Relaxed structures from a DFT study of N at the Σ3 (111)[1-10] symmetric tilt grain boundary in bcc Mo

They can include metastable forms and reference structures, such as a clean host or a free molecule. Learned potentials proposed many of the starting structures, and made any amorphous part.

A slab (120 Mo and 1 N atoms), relaxed in r2SCAN with the first 20 atoms held:
121
Lattice="8.9117 0 0 4.4559 7.7178 0 0 0 39.11" pbc="T T F"
Mo 5.629 3.098 18.113
Mo 10.085 3.098 18.113
Mo 7.857 6.957 18.113
Mo 12.313 6.957 18.113
Mo 1.177 0.522 18.783
Mo 5.633 0.522 18.783
Mo 3.405 4.381 18.783
Mo 7.861 4.381 18.783
Mo 3.335 1.945 20.019
Mo 7.791 1.945 20.019
Mo 5.563 5.804 20.019
Mo 10.019 5.804 20.019
Mo 1.04 0.786 21.205
Mo 5.496 0.786 21.205
Mo 3.268 4.644 21.205
Mo 7.724 4.644 21.205
Mo 5.498 3.351 21.928
Mo 9.954 3.351 21.928
Mo 7.726 7.21 21.928
Mo 12.182 7.21 21.928
N 4.66 7.668 6.137
Mo 8.041 1.692 6.436
Mo 5.626 5.864 6.434
Mo 3.429 1.813 6.502
Mo 10.007 5.61 6.474
Mo 5.679 3.115 7.164
Mo 10.122 3.136 7.246
Mo 7.918 6.954 7.244
Mo 12.122 6.833 7.278
Mo 1.224 0.543 7.893
Mo 7.827 4.355 7.935
Mo 5.636 0.573 7.978
Mo 3.458 4.347 7.978
Mo 7.876 1.792 8.928
Mo 5.631 5.678 8.927
Mo 3.434 1.818 8.962
Mo 10.044 5.636 8.982
Mo 5.651 3.097 9.834
Mo 10.095 3.082 9.856
Mo 12.311 6.943 9.871
Mo 7.858 6.956 9.855
Mo 1.177 0.516 10.781
Mo 5.641 0.519 10.789
Mo 3.411 4.382 10.787
Mo 7.85 4.37 10.789
Mo 3.411 1.807 11.693
Mo 7.865 1.803 11.686
Mo 5.635 5.665 11.686
Mo 10.084 5.66 11.697
Mo 5.632 3.087 12.609
Mo 10.089 3.089 12.611
Mo 7.862 6.947 12.611
Mo 12.316 6.946 12.616
Mo 1.179 0.516 13.512
Mo 5.636 0.515 13.514
Mo 3.407 4.376 13.513
Mo 7.859 4.373 13.513
Mo 3.405 1.799 14.419
Mo 7.863 1.8 14.419
Mo 5.635 5.659 14.42
Mo 10.088 5.657 14.424
Mo 5.635 3.088 15.325
Mo 10.091 3.088 15.324
Mo 7.864 6.947 15.324
Mo 12.319 6.947 15.324
Mo 1.176 0.523 16.221
Mo 5.632 0.524 16.221
Mo 3.405 4.381 16.22
Mo 7.858 4.382 16.221
Mo 3.407 1.801 17.156
Mo 7.863 1.801 17.154
Mo 5.634 5.66 17.154
Mo 10.091 5.66 17.154
Mo 3.266 2.073 22.866
Mo 7.721 2.073 22.866
Mo 5.494 5.932 22.866
Mo 9.95 5.932 22.866
Mo 1.041 0.782 23.799
Mo 5.497 0.782 23.8
Mo 3.269 4.64 23.8
Mo 7.725 4.64 23.799
Mo 5.493 3.358 24.684
Mo 9.949 3.358 24.684
Mo 7.721 7.217 24.684
Mo 12.177 7.217 24.684
Mo 3.265 2.07 25.587
Mo 7.721 2.07 25.587
Mo 5.493 5.929 25.587
Mo 9.949 5.929 25.587
Mo 1.038 0.782 26.494
Mo 5.494 0.782 26.494
Mo 3.266 4.641 26.494
Mo 7.722 4.641 26.494
Mo 5.494 3.356 27.411
Mo 9.95 3.356 27.411
Mo 7.722 7.215 27.411
Mo 12.178 7.215 27.411
Mo 3.265 2.07 28.325
Mo 7.721 2.07 28.325
Mo 5.493 5.929 28.325
Mo 9.949 5.929 28.325
Mo 1.037 0.781 29.259
Mo 5.493 0.781 29.259
Mo 3.265 4.64 29.26
Mo 7.721 4.64 29.259
Mo 5.493 3.354 30.153
Mo 9.949 3.354 30.153
Mo 7.721 7.213 30.153
Mo 12.177 7.213 30.153
Mo 3.265 2.065 31.158
Mo 7.721 2.065 31.159
Mo 5.493 5.924 31.159
Mo 9.949 5.924 31.159
Mo 1.037 0.781 31.882
Mo 5.493 0.781 31.882
Mo 3.265 4.639 31.882
Mo 7.721 4.64 31.882
Mo 5.493 3.348 32.606
Mo 9.949 3.348 32.606
Mo 7.721 7.207 32.606
Mo 12.177 7.207 32.606

A slab (119 Mo and 1 N atoms), relaxed in r2SCAN with the first 20 atoms held:
120
Lattice="8.9117 0 0 4.4559 7.7178 0 0 0 39.11" pbc="T T F"
Mo 5.629 3.098 18.113
Mo 10.085 3.098 18.113
Mo 7.857 6.957 18.113
Mo 12.313 6.957 18.113
Mo 1.177 0.522 18.783
Mo 5.633 0.522 18.783
Mo 3.405 4.381 18.783
Mo 7.861 4.381 18.783
Mo 3.335 1.945 20.019
Mo 7.791 1.945 20.019
Mo 5.563 5.804 20.019
Mo 10.019 5.804 20.019
Mo 1.04 0.786 21.205
Mo 5.496 0.786 21.205
Mo 3.268 4.644 21.205
Mo 7.724 4.644 21.205
Mo 5.498 3.351 21.928
Mo 9.954 3.351 21.928
Mo 7.726 7.21 21.928
Mo 12.182 7.21 21.928
Mo 3.405 1.801 6.502
Mo 7.861 1.801 6.502
Mo 5.633 5.66 6.502
Mo 10.089 5.66 6.502
Mo 5.634 3.091 7.222
Mo 10.09 3.092 7.223
Mo 7.862 6.95 7.223
Mo 12.318 6.95 7.222
Mo 1.178 0.517 7.932
Mo 5.634 0.517 7.932
Mo 3.406 4.376 7.932
Mo 7.862 4.376 7.932
Mo 3.406 1.805 8.953
Mo 7.862 1.805 8.953
Mo 5.634 5.664 8.953
Mo 10.09 5.664 8.953
Mo 5.634 3.091 9.841
Mo 10.09 3.091 9.841
Mo 7.862 6.95 9.841
Mo 12.318 6.95 9.841
Mo 1.178 0.52 10.789
Mo 5.634 0.52 10.789
Mo 3.406 4.379 10.789
Mo 7.862 4.379 10.789
Mo 3.406 1.807 11.691
Mo 7.862 1.807 11.691
Mo 5.634 5.666 11.691
Mo 10.09 5.666 11.69
Mo 5.634 3.09 12.614
Mo 10.09 3.09 12.614
Mo 7.862 6.949 12.615
Mo 12.318 6.949 12.615
Mo 1.179 0.517 13.51
Mo 5.635 0.517 13.509
Mo 3.406 4.376 13.51
Mo 7.863 4.376 13.51
Mo 3.407 1.802 14.42
Mo 7.863 1.802 14.42
Mo 5.635 5.66 14.42
Mo 10.091 5.661 14.42
Mo 5.635 3.09 15.319
Mo 10.091 3.09 15.32
Mo 7.863 6.949 15.32
Mo 12.319 6.949 15.32
Mo 1.176 0.524 16.22
Mo 5.632 0.525 16.221
Mo 3.404 4.384 16.221
Mo 7.859 4.384 16.221
Mo 3.407 1.801 17.154
Mo 7.863 1.802 17.154
Mo 5.635 5.661 17.153
Mo 10.091 5.661 17.153
Mo 3.264 2.073 22.864
Mo 7.724 2.072 22.864
Mo 5.494 5.934 22.865
Mo 9.95 5.932 22.867
Mo 1.042 0.783 23.798
Mo 5.498 0.781 23.796
Mo 3.27 4.64 23.795
Mo 7.727 4.64 23.795
Mo 5.495 3.358 24.671
Mo 9.951 3.357 24.688
Mo 7.721 7.219 24.684
Mo 12.18 7.219 24.684
Mo 3.276 2.075 25.588
Mo 7.716 2.075 25.588
Mo 5.496 5.922 25.583
Mo 9.951 5.93 25.583
Mo 1.041 0.782 26.499
Mo 5.497 0.781 26.495
Mo 3.273 4.642 26.496
Mo 7.72 4.642 26.496
Mo 5.497 3.354 27.438
Mo 9.953 3.371 27.404
Mo 7.728 7.21 27.397
Mo 12.178 7.21 27.396
Mo 3.275 2.081 28.321
Mo 7.719 2.08 28.322
Mo 5.497 5.918 28.335
Mo 9.953 5.915 28.336
Mo 1.041 0.823 29.217
Mo 5.497 0.763 29.252
Mo 3.275 4.642 29.28
Mo 7.72 4.642 29.28
Mo 7.735 7.215 30.137
Mo 12.172 7.214 30.137
Mo 9.953 3.375 30.185
Mo 5.498 3.294 30.258
Mo 5.498 6.073 31.029
Mo 3.248 2.031 31.06
Mo 7.748 2.031 31.06
Mo 9.954 5.912 31.125
Mo 5.498 0.704 31.849
Mo 1.042 0.823 31.883
Mo 3.404 4.603 31.891
Mo 7.592 4.603 31.891
N 5.499 4.356 32.079
Mo 9.954 3.379 32.612
Mo 7.731 7.263 32.592
Mo 12.176 7.263 32.592

A slab (120 Mo and 1 N atoms), relaxed in r2SCAN with the first 20 atoms held:
121
Lattice="8.9117 0 0 4.4559 7.7178 0 0 0 39.11" pbc="T T F"
Mo 5.629 3.098 18.113
Mo 10.085 3.098 18.113
Mo 7.857 6.957 18.113
Mo 12.313 6.957 18.113
Mo 1.177 0.522 18.783
Mo 5.633 0.522 18.783
Mo 3.405 4.381 18.783
Mo 7.861 4.381 18.783
Mo 3.335 1.945 20.019
Mo 7.791 1.945 20.019
Mo 5.563 5.804 20.019
Mo 10.019 5.804 20.019
Mo 1.04 0.786 21.205
Mo 5.496 0.786 21.205
Mo 3.268 4.644 21.205
Mo 7.724 4.644 21.205
Mo 5.498 3.351 21.928
Mo 9.954 3.351 21.928
Mo 7.726 7.21 21.928
Mo 12.182 7.21 21.928
Mo 3.405 1.798 6.501
Mo 7.86 1.798 6.501
Mo 5.633 5.657 6.501
Mo 10.088 5.657 6.501
Mo 5.633 3.089 7.221
Mo 10.089 3.089 7.221
Mo 7.861 6.948 7.221
Mo 12.317 6.948 7.221
Mo 1.177 0.515 7.931
Mo 5.633 0.515 7.931
Mo 3.405 4.374 7.931
Mo 7.861 4.374 7.931
Mo 3.405 1.803 8.952
Mo 7.861 1.803 8.952
Mo 5.633 5.662 8.952
Mo 10.089 5.662 8.952
Mo 5.633 3.089 9.84
Mo 10.089 3.089 9.84
Mo 7.861 6.947 9.84
Mo 12.317 6.947 9.84
Mo 1.177 0.518 10.788
Mo 5.633 0.518 10.787
Mo 3.405 4.377 10.787
Mo 7.861 4.377 10.787
Mo 3.405 1.805 11.689
Mo 7.861 1.805 11.689
Mo 5.633 5.664 11.689
Mo 10.089 5.664 11.689
Mo 5.634 3.088 12.614
Mo 10.089 3.089 12.614
Mo 7.862 6.947 12.614
Mo 12.317 6.947 12.614
Mo 1.178 0.516 13.508
Mo 5.634 0.516 13.509
Mo 3.406 4.375 13.509
Mo 7.862 4.375 13.509
Mo 3.406 1.8 14.42
Mo 7.862 1.8 14.42
Mo 5.634 5.66 14.42
Mo 10.09 5.659 14.419
Mo 5.635 3.089 15.319
Mo 10.091 3.089 15.319
Mo 7.863 6.948 15.319
Mo 12.319 6.948 15.319
Mo 1.175 0.524 16.221
Mo 5.631 0.524 16.22
Mo 3.404 4.383 16.22
Mo 7.859 4.383 16.22
Mo 3.407 1.802 17.153
Mo 7.862 1.802 17.153
Mo 5.635 5.66 17.153
Mo 10.091 5.66 17.153
Mo 3.265 2.073 22.867
Mo 7.722 2.074 22.867
Mo 5.494 5.932 22.867
Mo 9.949 5.932 22.869
Mo 1.043 0.782 23.791
Mo 5.496 0.781 23.795
Mo 3.269 4.639 23.795
Mo 7.727 4.642 23.797
Mo 5.493 3.359 24.684
Mo 9.949 3.358 24.69
Mo 7.719 7.219 24.691
Mo 12.178 7.218 24.685
Mo 3.265 2.07 25.584
Mo 7.724 2.068 25.583
Mo 5.492 5.932 25.583
Mo 9.954 5.931 25.586
Mo 1.036 0.784 26.512
Mo 5.497 0.785 26.499
Mo 3.268 4.646 26.5
Mo 7.721 4.643 26.5
Mo 5.496 3.357 27.41
Mo 9.95 3.36 27.407
Mo 7.725 7.214 27.407
Mo 12.178 7.216 27.419
Mo 3.267 2.073 28.329
Mo 7.723 2.07 28.342
Mo 5.493 5.931 28.343
Mo 9.948 5.931 28.331
Mo 1.042 0.785 29.226
Mo 5.499 0.779 29.245
Mo 3.265 4.648 29.242
Mo 7.726 4.644 29.241
Mo 9.96 3.337 30.173
Mo 5.497 3.357 30.167
Mo 7.708 7.236 30.175
Mo 12.19 7.223 30.188
Mo 3.285 2.077 31.098
Mo 7.725 2.061 31.09
Mo 5.491 5.927 31.085
Mo 9.955 5.93 31.096
Mo 5.471 0.791 31.89
Mo 3.263 4.618 31.889
Mo 7.707 4.634 31.859
Mo 1.045 0.791 32.005
Mo 5.527 3.372 32.624
Mo 9.953 3.446 32.634
Mo 7.8 7.17 32.636
Mo 12.015 7.109 32.835
N 0.138 0.201 33.558
